Relaxed surfaces of Zr4BeB7 (P6/mmm)

Miller indices refer to the conventional cell with roughly a = 6.5 Å, c = 7.1 Å. A slab's termination, or an adsorbate's site, needn't be the most stable one. Unless it was free, the lattice is the bulk crystal's, which may come from another functional.

A (10-11) slab (42 B, 6 Be and 24 Zr atoms), relaxed in r2SCAN:
72
Lattice="6.4537 0 0 3.2268 9.0044 0 0 0 26.69" pbc="T T F"
Be 3.227 3.978 7.495
B 6.454 4.041 7.674
B 4.832 8.494 7.725
B 8.075 8.494 7.725
Zr 3.227 1.307 7.836
Zr 6.454 1.354 7.856
Zr 4.889 5.915 7.884
Zr 8.019 5.915 7.884
B 1.534 3.391 8.214
B 4.919 3.391 8.214
B 3.227 7.878 8.248
B 6.454 7.902 8.269
B 1.557 2.206 9.618
B 4.897 2.206 9.618
B 3.227 6.682 9.691
B 6.454 6.678 9.709
Zr 3.227 4.148 10.044
Zr 6.454 4.14 10.098
Zr 4.84 8.642 10.118
Zr 8.067 8.642 10.118
B 6.454 1.632 10.323
Be 3.227 1.602 10.384
B 4.842 6.099 10.415
B 8.065 6.099 10.415
B 3.227 0.417 11.938
Be 6.454 0.461 11.895
B 4.84 4.95 11.883
B 8.067 4.95 11.883
Zr 1.62 2.422 12.254
Zr 4.834 2.422 12.254
Zr 3.227 6.899 12.253
Zr 6.454 6.903 12.266
B 3.227 4.372 12.612
B 6.454 4.377 12.61
B 4.895 8.861 12.638
B 8.012 8.861 12.638
B 3.227 3.225 14.08
B 6.454 3.229 14.078
B 4.895 7.744 14.052
B 8.012 7.744 14.052
Zr 3.227 0.699 14.424
Zr 6.454 0.702 14.437
Zr 4.846 5.179 14.436
Zr 8.061 5.179 14.436
B 1.613 2.652 14.807
B 4.84 2.652 14.807
Be 3.227 7.14 14.795
B 6.454 7.185 14.752
B 1.615 1.503 16.275
B 4.839 1.503 16.275
Be 6.454 5.999 16.306
B 3.227 5.969 16.367
Zr 3.227 3.461 16.592
Zr 6.454 3.453 16.646
Zr 4.84 7.964 16.572
Zr 8.067 7.964 16.572
B 3.227 0.923 16.981
B 6.454 0.919 16.999
B 4.784 5.396 17.072
B 8.124 5.396 17.072
B 3.227 8.728 18.442
B 6.454 8.704 18.421
B 1.693 4.21 18.476
B 4.761 4.21 18.476
Zr 1.662 1.687 18.806
Zr 4.792 1.687 18.806
Zr 3.227 6.247 18.834
Zr 6.454 6.294 18.854
B 3.227 3.56 19.016
B 4.832 8.112 18.965
B 8.075 8.112 18.965
Be 6.454 3.623 19.195

A (10-11) slab (42 B, 6 Be and 24 Zr atoms), relaxed in r2SCAN:
72
Lattice="6.4537 0 0 3.2268 9.0044 0 0 0 26.7354" pbc="T T F"
B 1.542 2.368 7.68
B 4.912 2.368 7.68
B 6.454 6.765 7.75
B 3.227 6.774 7.758
Zr 3.227 4.162 7.879
Zr 6.454 4.18 7.888
Zr 4.843 8.599 7.868
Zr 8.064 8.599 7.868
Be 3.227 1.656 8.148
B 6.454 1.751 8.128
B 4.845 6.157 8.284
B 8.063 6.157 8.284
B 3.227 0.4 9.714
Be 6.454 0.448 9.657
B 4.842 4.956 9.716
B 8.066 4.956 9.716
Zr 1.624 2.412 10.121
Zr 4.83 2.412 10.121
Zr 3.227 6.906 10.136
Zr 6.454 6.91 10.146
B 3.227 4.367 10.431
B 6.454 4.364 10.426
B 4.896 8.847 10.424
B 8.011 8.847 10.424
B 3.227 3.215 11.921
B 6.454 3.219 11.914
B 4.894 7.745 11.885
B 8.014 7.745 11.885
Zr 3.227 0.678 12.265
Zr 6.454 0.687 12.267
Zr 4.838 5.162 12.284
Zr 8.069 5.162 12.284
B 1.618 2.638 12.637
B 4.836 2.638 12.637
Be 3.227 7.143 12.642
B 6.454 7.186 12.584
B 1.618 1.495 14.098
B 4.836 1.495 14.098
Be 6.454 5.994 14.094
B 3.227 5.951 14.151
Zr 6.454 3.446 14.469
Zr 3.227 3.454 14.47
Zr 4.843 7.974 14.451
Zr 8.065 7.974 14.451
B 3.227 0.917 14.814
B 6.454 0.913 14.821
B 4.787 5.392 14.85
B 8.12 5.392 14.85
B 1.669 4.29 16.312
B 4.784 4.29 16.312
B 3.227 8.772 16.31
B 6.454 8.77 16.304
Zr 1.624 1.72 16.615
Zr 4.83 1.72 16.615
Zr 3.227 6.226 16.59
Zr 6.454 6.23 16.6
B 3.227 3.733 17.021
B 4.839 8.181 17.02
B 8.068 8.181 17.02
Be 6.454 3.684 17.079
B 4.836 6.98 18.451
B 8.071 6.98 18.451
B 6.454 2.381 18.607
Be 3.227 2.476 18.587
Zr 3.227 8.957 18.848
Zr 4.837 4.538 18.867
Zr 8.07 4.538 18.867
Zr 6.454 8.974 18.856
B 3.227 6.372 18.986
B 6.454 6.363 18.978
B 1.542 1.765 19.055
B 4.912 1.765 19.055

A (11-22) slab (70 B, 10 Be and 40 Zr atoms), relaxed in r2SCAN with the first 48 atoms held:
120
Lattice="9.5651 0 0 0 11.1781 0 0 0 25.7624" pbc="T T F"
B 1.554 0.9 11.036
B 1.554 10.278 11.036
Zr 3.906 0 11.075
Zr 8.686 0 11.073
B 6.296 0.929 11.08
B 1.48 4.689 11.117
B 6.303 4.66 11.073
Zr 3.913 5.589 11.081
Zr 8.692 5.589 11.078
B 1.48 6.489 11.117
B 6.303 6.518 11.073
B 6.296 10.249 11.08
Be 0.428 1.863 12.268
B 5.211 1.857 12.268
Zr 2.824 2.795 12.272
Zr 7.597 2.795 12.263
B 5.211 3.726 12.268
B 0.428 3.79 12.268
B 0.428 7.389 12.268
B 5.211 7.452 12.268
Zr 2.824 8.384 12.272
Zr 7.597 8.384 12.263
Be 0.428 9.315 12.268
B 5.211 9.321 12.268
B 8.942 4.689 13.418
B 8.942 6.489 13.418
Zr 1.736 0 13.463
Zr 6.515 0 13.46
B 4.126 0.929 13.455
B 8.868 0.9 13.499
B 4.119 4.66 13.462
Zr 1.729 5.589 13.457
Zr 6.509 5.589 13.454
B 4.119 6.518 13.462
B 4.126 10.249 13.455
B 8.868 10.278 13.499
B 7.816 1.799 14.649
B 3.034 1.863 14.649
Zr 5.42 2.795 14.645
B 3.034 3.732 14.649
Be 7.816 3.726 14.649
B 3.034 7.446 14.649
Be 7.816 7.452 14.649
Zr 5.42 8.384 14.645
B 3.034 9.315 14.649
B 7.816 9.379 14.649
Zr 0.647 2.795 14.654
Zr 0.647 8.384 14.654
Be 4.821 1.863 7.477
Zr 2.399 2.803 7.538
Zr 2.399 8.375 7.538
Be 4.821 9.315 7.477
Zr 7.263 2.823 7.58
B 4.824 3.697 7.642
B 4.824 7.481 7.642
Zr 7.263 8.355 7.58
B 0.042 1.951 7.733
B 0.042 9.227 7.733
B 0.051 3.628 7.752
B 0.051 7.55 7.752
B 3.736 4.679 8.536
B 3.736 6.5 8.536
Zr 1.296 0 8.662
B 3.646 0.899 8.701
B 8.481 0.946 8.662
B 8.476 4.649 8.675
Zr 1.275 5.589 8.658
Zr 6.072 5.589 8.682
B 8.476 6.529 8.675
B 8.481 10.232 8.662
B 3.646 10.279 8.701
Zr 6.134 0 8.756
B 2.616 1.809 9.869
B 7.397 1.878 9.898
Zr 5.011 2.768 9.93
Be 2.613 3.734 9.86
B 7.393 3.729 9.898
Be 2.613 7.444 9.86
B 7.393 7.449 9.898
Zr 5.011 8.411 9.93
B 7.397 9.301 9.898
B 2.616 9.369 9.869
Zr 0.212 2.797 9.984
Zr 0.212 8.381 9.984
Zr 9.12 0 15.741
Zr 4.325 5.589 15.746
Zr 9.125 5.589 15.737
Zr 4.33 0 15.77
B 1.943 0.927 15.834
B 6.763 0.901 15.837
B 1.94 4.666 15.82
B 1.94 6.512 15.82
B 1.943 10.251 15.834
B 6.763 10.277 15.837
B 6.679 4.696 15.882
B 6.679 6.482 15.882
B 0.858 1.846 17.048
B 0.854 3.738 17.046
B 5.609 3.832 17.045
B 5.609 7.346 17.045
B 0.854 7.44 17.046
B 0.858 9.332 17.048
Zr 3.239 2.805 17.069
Zr 8.066 2.792 17.059
Zr 3.239 8.373 17.069
Zr 8.066 8.386 17.059
Be 5.628 1.896 17.163
Be 5.628 9.282 17.163
B 9.298 0.842 17.991
B 4.459 4.755 18.013
B 9.304 4.758 17.997
B 4.459 6.423 18.013
B 9.304 6.42 17.997
B 9.298 10.336 17.991
Zr 2.073 0 18.146
B 4.389 0.808 18.108
Zr 2.131 5.589 18.132
Zr 6.887 5.589 18.146
B 4.389 10.37 18.108
Zr 6.967 0 18.176

A (0001) slab (28 B, 4 Be and 16 Zr atoms), relaxed in r2SCAN with the first 24 atoms held:
48
Lattice="6.4537 0 0 -3.2268 5.5891 0 0 0 27.3572" pbc="T T F"
Zr 0 0 11.035
Zr 3.227 0 11.026
Zr -1.613 2.795 11.026
Zr 1.613 2.795 11.026
B 1.558 0.9 12.797
B 4.895 0.9 12.797
B 0 1.799 12.797
Be 3.227 1.863 12.797
Be 0 3.726 12.797
B 3.227 3.79 12.797
B -1.668 4.689 12.797
B 1.668 4.689 12.797
Zr 0 0 14.56
Zr 3.227 0 14.569
Zr -1.613 2.795 14.569
Zr 1.613 2.795 14.569
B 1.609 0.929 16.327
B 4.845 0.929 16.327
B 0 1.857 16.327
B 3.227 1.863 16.327
B 0 3.726 16.327
B 3.227 3.732 16.327
B -1.618 4.66 16.327
B 1.618 4.66 16.327
Zr 0 0 7.586
Zr 3.227 0 7.595
Zr -1.613 2.795 7.595
Zr 1.613 2.795 7.595
B 1.61 0.929 9.264
B 4.844 0.929 9.264
B 0 1.859 9.264
B 3.227 1.863 9.279
B 0 3.726 9.279
B 3.227 3.73 9.264
B -1.617 4.66 9.264
B 1.617 4.66 9.264
Zr 0 0 17.999
Zr 3.227 0 18.207
Zr -1.613 2.795 18.207
Zr 1.613 2.795 18.207
B 1.49 0.861 19.688
B 4.963 0.861 19.688
B 0 1.721 19.688
B 3.227 3.868 19.688
B -1.736 4.729 19.688
B 1.736 4.729 19.688
Be 3.227 1.863 19.973
Be 0 3.726 19.973

A (10-12) slab (56 B, 8 Be and 32 Zr atoms), relaxed in r2SCAN:
96
Lattice="6.4537 0 0 0 13.2209 0 0 0 26.9422" pbc="T T F"
Zr 0 2.907 7.641
Zr 3.227 2.905 7.669
Be 0 11.538 7.995
B 0 5.27 8.211
B 3.227 5.295 8.223
B 3.227 11.958 8.266
B 1.61 4.558 8.549
B 4.844 4.558 8.549
B 1.748 11.224 8.639
B 4.706 11.224 8.639
Zr 1.618 7.03 8.947
Zr 4.835 7.03 8.947
Zr 1.646 0.432 9.005
Zr 4.808 0.432 9.005
B 1.608 2.958 9.525
B 4.846 2.958 9.525
B 1.706 9.678 9.456
B 4.748 9.678 9.456
Be 0 8.851 9.841
B 3.227 8.872 9.854
B 0 2.165 9.97
B 3.227 2.168 9.993
Zr 0 4.678 10.542
Zr 3.227 4.677 10.541
Zr 0 11.345 10.524
Zr 3.227 11.311 10.577
B 0 7.172 10.938
Be 3.227 7.23 10.913
B 0 0.593 10.993
B 3.227 0.597 11.006
B 1.557 6.416 11.445
B 4.897 6.416 11.445
B 1.617 13.042 11.502
B 4.836 13.042 11.502
Zr 1.603 8.968 11.943
Zr 4.851 8.968 11.943
Zr 1.614 2.321 11.987
Zr 4.84 2.321 11.987
B 1.559 4.899 12.464
B 4.895 4.899 12.464
B 1.614 11.473 12.5
B 4.84 11.473 12.5
B 0 4.14 12.94
Be 3.227 4.075 12.975
B 0 10.689 12.993
B 3.227 10.689 12.993
Zr 0 6.605 13.435
Zr 3.227 6.603 13.449
Zr 0 13.202 13.493
Zr 3.227 13.2 13.508
B 0 9.116 13.949
B 3.227 9.117 13.949
B 3.227 2.444 14.002
Be 0 2.51 13.968
B 1.613 8.332 14.443
B 4.841 8.332 14.443
B 1.668 1.685 14.478
B 4.785 1.685 14.478
Zr 1.613 4.263 14.956
Zr 4.841 4.263 14.956
Zr 1.624 10.837 15
Zr 4.829 10.837 15
B 1.609 6.763 15.44
B 4.844 6.763 15.44
B 1.67 0.169 15.497
B 4.784 0.169 15.497
B 0 5.988 15.936
B 3.227 5.991 15.949
Be 0 12.576 16.029
B 3.227 12.633 16.004
Zr 0 1.908 16.401
Zr 3.227 1.907 16.4
Zr 0 8.495 16.365
Zr 3.227 8.461 16.418
B 0 4.416 16.949
B 3.227 4.419 16.972
B 0 10.933 17.088
Be 3.227 10.954 17.102
B 1.619 3.626 17.417
B 4.835 3.626 17.417
B 1.521 10.127 17.486
B 4.933 10.127 17.486
Zr 1.581 6.153 17.937
Zr 4.873 6.153 17.937
Zr 1.608 12.776 17.995
Zr 4.845 12.776 17.995
B 1.479 8.582 18.303
B 4.975 8.582 18.303
B 1.617 2.026 18.393
B 4.837 2.026 18.393
B 0 1.289 18.719
B 3.227 1.314 18.732
B 0 7.847 18.676
Be 3.227 8.268 18.947
Zr 0 3.679 19.273
Zr 3.227 3.677 19.302
